Relaxed crystal structures

PtScTe (P4/nmm), relaxed in r2SCAN+rVV10:
{"group": "P4/nmm", "origin": 2, "cell": {"a": 3.897, "c": 8.46}, "sites": [["Pt", "2a", 0.75, 0.25, 0], ["Sc", "2c", 0.25, 0.25, 0.2357], ["Te", "2c", 0.25, 0.25, 0.6432]]}

ScIrTe (Pnma), relaxed in r2SCAN+rVV10:
{"group": "Pnma", "cell": {"a": 6.829, "b": 4.237, "c": 8.114}, "sites": [["Sc", "4c", 0.0025, 0.25, 0.6652], ["Ir", "4c", 0.2717, 0.25, 0.4102], ["Te", "4c", 0.1733, 0.25, 0.1026]]}

BiScTe2 (R-3m), relaxed in r2SCAN:
{"group": "R-3m", "cell": {"a": 3.96, "c": 26.776}, "sites": [["Sc", "3a", 0, 0, 0], ["Bi", "3b", 0, 0, 0.5], ["Te", "6c", 0, 0, 0.2666]]}

ScSbTe (P4/nmm), relaxed in r2SCAN:
{"group": "P4/nmm", "origin": 2, "cell": {"a": 4.169, "c": 8.838}, "sites": [["Sb", "2a", 0.75, 0.25, 0], ["Sc", "2c", 0.25, 0.25, 0.2761], ["Te", "2c", 0.25, 0.25, 0.6221]]}

Sc2SnSbTe2 (P-4m2), relaxed in r2SCAN+rVV10:
{"group": "P-4m2", "cell": {"a": 4.11, "c": 8.882}, "sites": [["Sb", "1a", 0, 0, 0], ["Sn", "1b", 0.5, 0.5, 0], ["Sc", "2g", 0, 0.5, 0.2773], ["Te", "2g", 0, 0.5, 0.6227]]}

Sc2Sb3Te (P4mm), relaxed in r2SCAN:
{"group": "P4mm", "cell": {"a": 4.14, "c": 8.83}, "sites": [["Sb", "2c", 0.5, 0, 0], ["Sc", "1a", 0, 0, 0.274], ["Te", "1a", 0, 0, 0.6208], ["Sc", "1b", 0.5, 0.5, 0.7299], ["Sb", "1b", 0.5, 0.5, 0.3735]]}

CaSc3Ge4Te4 (P4mm), relaxed in r2SCAN+rVV10:
{"group": "P4mm", "cell": {"a": 5.577, "c": 8.953}, "sites": [["Ge", "4d", 0.2688, 0.2688, 0], ["Ca", "1a", 0, 0, 0.2581], ["Sc", "1b", 0.5, 0.5, 0.2747], ["Sc", "2c", 0.5, 0, 0.7431], ["Te", "2c", 0.5, 0, 0.3872], ["Te", "1a", 0, 0, 0.6682], ["Te", "1b", 0.5, 0.5, 0.6303]]}

Sc3PbBiTe (P63mc), relaxed in r2SCAN+rVV10:
{"group": "P6_3mc", "cell": {"a": 4.173, "c": 21.165}, "sites": [["Sc", "2a", 0, 0, 0], ["Sc", "2a", 0, 0, 0.1646], ["Sc", "2a", 0, 0, 0.3316], ["Pb", "2b", "1/3", "2/3", 0.0815], ["Bi", "2b", "1/3", "2/3", 0.7496], ["Te", "2b", "1/3", "2/3", 0.4156]]}
